Relaxed point defects in Sr2ZnS3 (Pnma)

Each is one defect in a periodic cell, named by the atoms that it adds and removes. Nearby atoms may have rearranged, and its site needn't be the most stable one. Unless it was free, the lattice is the bulk crystal's, which may come from another functional.

Cu in place of one Zn atom (CuS48Sr32Zn15, charge +2, atomic moments summing to 0.8 μB), relaxed in HSE06:
96
Lattice="8.4805 -8.1443 0 8.4805 8.1443 0 0 0 16.4377" pbc="T T T"
Sr 6.459 -5.079 0.721
Sr 14.945 -1.006 0.679
Sr 6.449 3.068 0.701
Sr 6.461 -0.963 0.775
S 9.552 -5.042 1.248
S 9.566 -0.994 1.213
S 9.566 3.054 1.201
S 9.54 7.106 1.227
S 4.326 -3.059 1.619
S 12.807 -3.052 1.625
S 12.822 1.018 1.634
S 4.303 1.015 1.665
Zn 3.161 -1.069 2.226
Zn 11.661 -1.018 2.237
Zn 11.656 3.044 2.234
Zn 11.67 -5.06 2.258
Sr 9.165 -7.144 3.588
Sr 9.167 -3.067 3.585
Sr 9.177 0.998 3.557
Sr 9.148 5.056 3.551
S 15.432 -1.031 3.723
S 6.935 3.012 3.702
S 6.958 -5.121 3.752
S 6.956 -1.058 3.752
S 11.189 -5.104 4.534
S 2.717 -1.053 4.498
S 11.189 -1.042 4.526
S 11.197 3.037 4.528
Sr 4.937 -3.1 4.676
Sr 13.414 -3.073 4.676
Sr 4.926 0.986 4.682
Sr 13.401 0.99 4.692
Zn 7.395 -5.152 6.045
Zn 7.404 -1.078 6.037
Zn 7.389 2.99 5.986
Zn 7.389 7.075 6.017
S 8.547 0.968 6.595
S 8.526 5.023 6.582
S 8.556 -7.18 6.668
S 8.529 -3.123 6.708
S 13.775 -1.065 7.025
S 5.305 -1.041 7.044
S 5.295 2.963 7.023
S 13.802 3.021 7.09
Sr 2.252 -1.17 7.368
Sr 10.734 -5.135 7.488
Sr 10.681 -1.042 7.54
Sr 10.662 2.988 7.546
Sr 6.223 4.992 8.849
Sr 6.218 -3.031 8.906
Sr 14.715 0.938 8.899
Sr 6.396 0.984 8.875
S 3.218 0.888 9.337
S 11.661 -3.081 9.408
S 11.66 0.986 9.434
S 11.628 5.051 9.409
S 8.247 6.887 9.795
S 8.426 -1.01 9.887
S 8.41 3.004 9.877
S 8.552 -5.085 10.011
Cu 1.227 0.297 9.978
Zn 9.524 4.999 10.445
Zn 9.628 -2.922 10.502
Zn 9.583 1.026 10.474
S 9.444 -6.268 11.466
Sr 3.691 -1.094 11.665
Sr 3.673 3.163 11.692
Sr 12.064 -0.97 11.796
Sr 12.046 3.072 11.772
S 5.788 -2.991 11.949
S 5.766 1.049 11.905
S 14.281 1.081 11.918
S 5.795 5.127 11.93
S 10.023 5.224 12.723
S 10.014 -3.042 12.784
S 10.049 1.066 12.774
Sr 7.835 -0.951 12.94
Sr 7.821 3.075 12.928
Sr 7.706 7.119 12.864
Sr 7.57 -4.9 13.137
Zn 13.85 1.047 14.22
Zn 5.319 1.059 14.21
Zn 5.297 5.08 14.228
Zn 5.282 -2.912 14.286
S 4.037 -0.925 14.704
S 4.078 3.045 14.727
S 12.721 -0.977 14.818
S 12.742 3.093 14.806
S 7.567 -7.113 15.157
S 7.393 5.086 15.239
S 7.366 -2.946 15.323
S 7.381 1.038 15.259
Sr 10.552 -3.017 15.805
Sr 10.582 1.032 15.797
Sr 10.514 5.097 15.776
Sr 2.13 1.045 16.005

Cu in place of one Zn atom (CuS48Sr32Zn15, charge +1, atomic moments summing to 1.5 μB), relaxed in HSE06:
96
Lattice="8.4805 -8.1443 0 8.4805 8.1443 0 0 0 16.4377" pbc="T T T"
Sr 6.43 -5.085 0.668
Sr 6.42 -1.02 0.676
Sr 14.909 -1.023 0.666
Sr 6.417 3.054 0.674
S 9.547 -5.082 1.202
S 9.539 -1.012 1.198
S 9.539 3.044 1.199
S 9.539 7.115 1.199
S 4.296 -3.07 1.637
S 12.779 -3.066 1.638
S 4.294 1 1.644
S 12.79 1.004 1.634
Zn 11.637 -5.103 2.234
Zn 3.145 -1.054 2.233
Zn 11.632 -1.035 2.226
Zn 11.632 3.027 2.228
Sr 9.147 -7.139 3.546
Sr 9.143 -3.057 3.541
Sr 9.15 1.004 3.539
Sr 9.139 5.073 3.542
S 6.929 -5.101 3.709
S 6.918 -1.026 3.724
S 15.404 -1.031 3.707
S 6.919 3.034 3.72
S 11.168 -5.093 4.523
S 2.689 -1.041 4.524
S 11.175 -1.031 4.521
S 11.17 3.042 4.522
Sr 4.908 -3.071 4.684
Sr 13.389 -3.066 4.685
Sr 4.893 1.006 4.694
Sr 13.389 1.008 4.68
Zn 7.386 -5.118 5.993
Zn 7.382 -1.039 6.005
Zn 15.866 -1.046 5.991
Zn 7.373 3.014 6.004
S 8.53 -7.145 6.591
S 8.523 -3.069 6.607
S 8.544 1 6.585
S 8.519 5.065 6.6
S 5.31 -5.082 7.045
S 13.788 -1.028 7.039
S 5.293 -0.989 7.073
S 5.287 3.011 7.07
Sr 10.648 -5.074 7.518
Sr 2.163 -1.044 7.518
Sr 10.672 -1.011 7.542
Sr 10.669 3.046 7.544
Sr 6.304 -3.035 8.895
Sr 6.44 1.023 8.883
Sr 14.756 1.02 8.876
Sr 6.292 5.066 8.891
S 11.673 -3.045 9.396
S 11.677 1.024 9.408
S 11.659 5.09 9.405
S 3.012 1.019 9.462
S 8.528 -5.094 9.893
S 8.456 -0.997 9.86
S 8.446 3.065 9.861
S 8.468 7.123 9.87
Cu 9.409 -7.157 10.376
Zn 9.612 -2.988 10.458
Zn 9.606 1.052 10.458
Zn 9.582 5.081 10.456
Sr 3.562 -1.037 11.729
Sr 3.56 3.089 11.724
Sr 12.074 -0.989 11.759
Sr 12.071 3.059 11.756
S 5.806 -3.042 11.907
S 5.762 1.026 11.871
S 14.299 1.036 11.906
S 5.796 5.104 11.909
S 1.5 1.028 12.569
S 10.048 -3.024 12.745
S 10.043 1.037 12.746
S 10.036 5.089 12.741
Sr 7.807 -5.049 12.909
Sr 7.819 -0.998 12.897
Sr 7.807 3.06 12.899
Sr 7.796 7.109 12.91
Zn 5.333 -3.022 14.207
Zn 5.311 1.037 14.18
Zn 13.84 1.056 14.202
Zn 5.322 5.105 14.209
S 4.153 -0.996 14.761
S 12.698 -0.989 14.792
S 4.148 3.059 14.761
S 12.691 3.069 14.796
S 7.478 -7.12 15.211
S 7.414 -3.034 15.243
S 7.39 1.022 15.221
S 7.407 5.079 15.243
Sr 10.547 -3.036 15.774
Sr 2.098 1.018 15.838
Sr 10.559 1.018 15.771
Sr 10.542 5.085 15.771

Cu in place of one Zn atom (CuS48Sr32Zn15, atomic moments summing to 0.8 μB), relaxed in HSE06:
96
Lattice="8.4805 -8.1443 0 8.4805 8.1443 0 0 0 16.4377" pbc="T T T"
Sr 6.43 -5.093 0.661
Sr 6.421 -1.021 0.673
Sr 14.91 -1.016 0.66
Sr 6.421 3.054 0.673
S 9.552 -5.092 1.187
S 1.069 -1.02 1.188
S 9.548 -1.017 1.192
S 9.547 3.05 1.192
S 4.299 -3.067 1.64
S 12.781 -3.064 1.639
S 4.294 1.005 1.642
S 12.785 1.007 1.634
Zn 11.634 -5.104 2.234
Zn 3.15 -1.042 2.234
Zn 11.637 -1.033 2.227
Zn 11.635 3.035 2.228
Sr 9.151 -7.137 3.533
Sr 9.147 -3.06 3.535
Sr 9.145 1.008 3.538
Sr 9.145 5.076 3.536
S 6.931 -5.1 3.694
S 6.922 -1.027 3.708
S 15.409 -1.031 3.694
S 6.92 3.039 3.708
S 11.167 -5.097 4.526
S 2.686 -1.034 4.526
S 11.17 -1.027 4.519
S 11.168 3.042 4.519
Sr 4.907 -3.066 4.691
Sr 13.386 -3.064 4.691
Sr 4.899 1.007 4.694
Sr 13.392 1.008 4.685
Zn 7.388 -5.109 5.986
Zn 7.382 -1.034 6
Zn 15.866 -1.044 5.986
Zn 7.374 3.021 6.001
S 8.538 -7.142 6.568
S 8.533 -3.063 6.578
S 8.535 1.003 6.585
S 8.528 5.067 6.578
S 5.307 -5.095 7.026
S 13.786 -1.018 7.027
S 5.293 -1.002 7.052
S 5.288 3.031 7.053
Sr 10.665 -1.016 7.547
Sr 10.664 3.048 7.545
Sr 10.631 -5.089 7.563
Sr 2.152 -1.026 7.56
Sr 6.306 -3.059 8.892
Sr 6.341 1.019 8.91
Sr 14.824 1.021 8.891
Sr 6.303 5.096 8.893
S 11.651 -3.049 9.405
S 11.661 1.021 9.404
S 11.654 5.088 9.404
S 3.102 1.018 9.483
S 8.415 -5.068 9.84
S 8.411 7.112 9.836
S 8.429 -1.002 9.857
S 8.427 3.059 9.856
Zn 9.557 -3.048 10.439
Zn 9.581 1.038 10.445
Zn 9.563 5.108 10.439
Cu 1.062 1.018 10.458
Sr 12.052 -1.004 11.744
Sr 12.056 3.061 11.745
Sr 3.574 -1.027 11.753
Sr 3.572 3.081 11.75
S 5.795 -3.044 11.919
S 5.792 1.029 11.915
S 14.275 1.03 11.911
S 5.794 5.104 11.918
S 10.034 -3.038 12.735
S 1.581 1.026 12.667
S 10.035 1.031 12.74
S 10.035 5.094 12.734
Sr 7.82 -5.077 12.876
Sr 7.816 -1.005 12.902
Sr 7.814 3.062 12.903
Sr 7.818 7.132 12.877
Zn 5.335 -3.035 14.21
Zn 5.331 1.039 14.205
Zn 13.825 1.045 14.201
Zn 5.337 5.118 14.21
S 4.184 -1.005 14.797
S 12.678 -0.997 14.8
S 4.185 3.07 14.797
S 12.675 3.066 14.802
S 7.449 -7.123 15.221
S 7.419 -3.049 15.247
S 7.42 5.091 15.248
S 7.412 1.02 15.251
Sr 10.543 -3.048 15.761
Sr 2.081 1.02 15.772
Sr 10.546 1.021 15.762
Sr 10.541 5.09 15.762

Cu in place of one Zn atom (CuS48Sr32Zn15, charge -1), relaxed in HSE06:
96
Lattice="8.4805 -8.1443 0 8.4805 8.1443 0 0 0 16.4377" pbc="T T T"
Sr 6.42 -5.095 0.663
Sr 6.416 -1.02 0.667
Sr 14.9 -1.016 0.664
Sr 6.415 3.053 0.667
S 9.548 -5.093 1.188
S 1.07 -1.021 1.189
S 9.553 -1.022 1.185
S 9.552 3.054 1.186
S 4.301 -3.065 1.645
S 12.779 -3.066 1.646
S 12.778 1.008 1.645
S 4.299 1.007 1.65
Zn 11.629 -5.111 2.236
Zn 3.152 -1.034 2.236
Zn 11.636 -1.035 2.228
Zn 11.635 3.039 2.228
Sr 9.153 -7.136 3.528
Sr 9.155 -3.066 3.532
Sr 9.149 1.009 3.53
Sr 9.155 5.081 3.532
S 6.928 -5.097 3.69
S 6.931 -1.03 3.689
S 15.409 -1.034 3.691
S 6.93 3.044 3.688
S 11.167 -5.104 4.528
S 2.687 -1.029 4.528
S 11.173 -1.024 4.52
S 11.175 3.039 4.521
Sr 4.908 -3.061 4.7
Sr 13.387 -3.067 4.7
Sr 4.905 1.008 4.699
Sr 13.4 1.008 4.701
Zn 7.4 -5.099 5.986
Zn 7.396 -1.035 5.988
Zn 15.875 -1.04 5.988
Zn 7.396 3.039 5.988
S 8.546 -7.137 6.549
S 8.55 -3.06 6.557
S 8.545 1.008 6.562
S 8.549 5.077 6.558
S 5.324 -5.108 7.036
S 5.315 -1.036 7.015
S 13.801 -1.004 7.037
S 5.315 3.067 7.017
Sr 10.662 -1.021 7.549
Sr 10.661 3.054 7.549
Sr 10.632 -5.121 7.633
Sr 2.155 -0.99 7.631
Sr 6.317 -3.062 8.904
Sr 6.234 1.017 8.904
Sr 14.914 1.019 8.919
Sr 6.317 5.104 8.905
S 11.653 -3.034 9.408
S 3.232 1.02 9.414
S 11.65 1.02 9.403
S 11.654 5.07 9.409
S 8.428 -5.043 9.845
S 8.41 -0.995 9.847
S 8.406 3.044 9.846
S 8.438 7.1 9.848
Zn 9.547 -3.041 10.43
Zn 9.562 1.031 10.437
Zn 9.548 5.094 10.431
Cu 1.109 1.034 10.475
Sr 3.512 -0.967 11.731
Sr 12.048 -1.017 11.741
Sr 3.513 3.021 11.733
Sr 12.048 3.069 11.743
S 5.778 -3.035 11.916
S 5.79 1.028 11.938
S 14.25 1.029 11.917
S 5.78 5.092 11.915
S 10.026 -3.028 12.733
S 10.026 1.028 12.737
S 10.025 5.082 12.733
Sr 7.848 -5.111 12.837
S 1.569 1.03 12.8
Sr 7.849 7.167 12.839
Sr 7.799 -1.01 12.893
Sr 7.799 3.064 12.894
Zn 5.331 -3.043 14.2
Zn 5.322 1.033 14.218
Zn 13.808 1.034 14.208
Zn 5.335 5.114 14.198
S 4.193 -1.017 14.822
S 12.656 -1.009 14.807
S 4.196 3.072 14.82
S 12.656 3.065 14.807
S 7.416 -3.057 15.248
S 7.417 5.097 15.249
S 7.416 1.019 15.261
S 15.879 1.02 15.255
Sr 10.536 -3.062 15.749
Sr 2.052 1.021 15.733
Sr 10.535 5.097 15.75
Sr 10.535 1.021 15.754

Cu in place of one Zn atom (CuS48Sr32Zn15, charge +3), loosely relaxed in HSE06:
96
Lattice="8.4805 -8.1443 0 8.4805 8.1443 0 0 0 16.4377" pbc="T T T"
Sr 6.468 -5.086 0.713
Sr 6.454 -0.98 0.746
Sr 14.964 -0.993 0.688
Sr 6.459 3.048 0.706
S 9.552 -5.045 1.242
S 9.554 -0.998 1.207
S 9.563 3.04 1.204
S 9.545 7.099 1.226
S 4.329 -3.069 1.618
S 12.812 -3.045 1.606
S 12.82 1.014 1.631
S 4.305 1.009 1.663
Zn 11.675 -5.05 2.234
Zn 3.162 -1.077 2.223
Zn 11.65 -1.023 2.236
Zn 11.649 3.03 2.241
Sr 9.164 0.991 3.548
Sr 9.137 5.042 3.545
Sr 9.158 -7.147 3.578
Sr 9.141 -3.062 3.573
S 15.434 -1.028 3.726
S 6.914 3.005 3.704
S 6.954 -5.132 3.77
S 6.923 -1.057 3.76
S 11.18 -5.095 4.508
S 2.705 -1.063 4.497
S 11.17 -1.053 4.524
S 11.184 3.031 4.536
Sr 13.406 -3.066 4.642
Sr 4.922 -3.112 4.665
Sr 4.9 0.982 4.664
Sr 13.383 0.983 4.676
Zn 7.358 -1.054 6.036
Zn 7.359 2.973 5.977
Zn 7.365 7.062 6.015
Zn 7.368 -5.156 6.062
S 8.555 0.976 6.589
S 8.492 5.009 6.587
S 8.56 -7.182 6.729
S 8.475 -3.084 6.703
S 13.752 -1.084 7.015
S 5.252 2.894 7.041
S 5.24 -0.951 7.109
S 13.781 3.029 7.109
Sr 2.17 -1.199 7.312
Sr 10.7 -5.017 7.358
Sr 10.684 -1.03 7.541
Sr 10.663 3.002 7.557
Sr 6.155 4.939 8.825
Sr 6.158 -2.99 8.886
Sr 14.679 0.913 8.898
Sr 6.562 1.007 8.857
S 11.67 -3.11 9.416
S 11.599 5.13 9.413
S 11.685 0.993 9.452
S 2.868 1.165 9.67
S 8.534 -4.967 9.854
S 8.452 -0.991 9.901
Cu 0.981 0.097 9.877
S 8.443 2.991 9.902
S 8.027 6.741 9.945
Zn 9.658 -2.875 10.494
Zn 9.618 1.035 10.498
Zn 9.507 4.998 10.468
S 9.754 -6.151 10.933
Sr 3.701 -1.15 11.742
Sr 12.12 -0.953 11.814
Sr 12.079 3.066 11.774
Sr 3.775 3.26 11.839
S 5.832 -3.024 11.929
S 5.743 1.034 11.869
S 14.373 1.099 11.917
S 5.825 5.133 12.008
S 10.05 5.187 12.748
S 10.035 -3.071 12.77
S 10.083 1.047 12.788
Sr 7.847 -0.957 12.945
Sr 7.721 7.063 12.942
Sr 7.85 3.06 12.957
Sr 7.679 -4.917 13.083
Zn 5.33 1.047 14.202
Zn 13.897 1.071 14.214
Zn 5.321 -2.962 14.27
Zn 5.339 5.106 14.323
S 4.083 -0.952 14.71
S 12.755 -0.955 14.818
S 4.115 3.04 14.776
S 12.759 3.081 14.797
S 7.627 -7.095 15.125
S 7.393 1.026 15.231
S 7.398 -2.976 15.291
S 7.436 5.074 15.284
Sr 10.559 -3.018 15.816
Sr 10.605 1.03 15.807
Sr 10.543 5.08 15.798
Sr 2.15 1.033 16.021
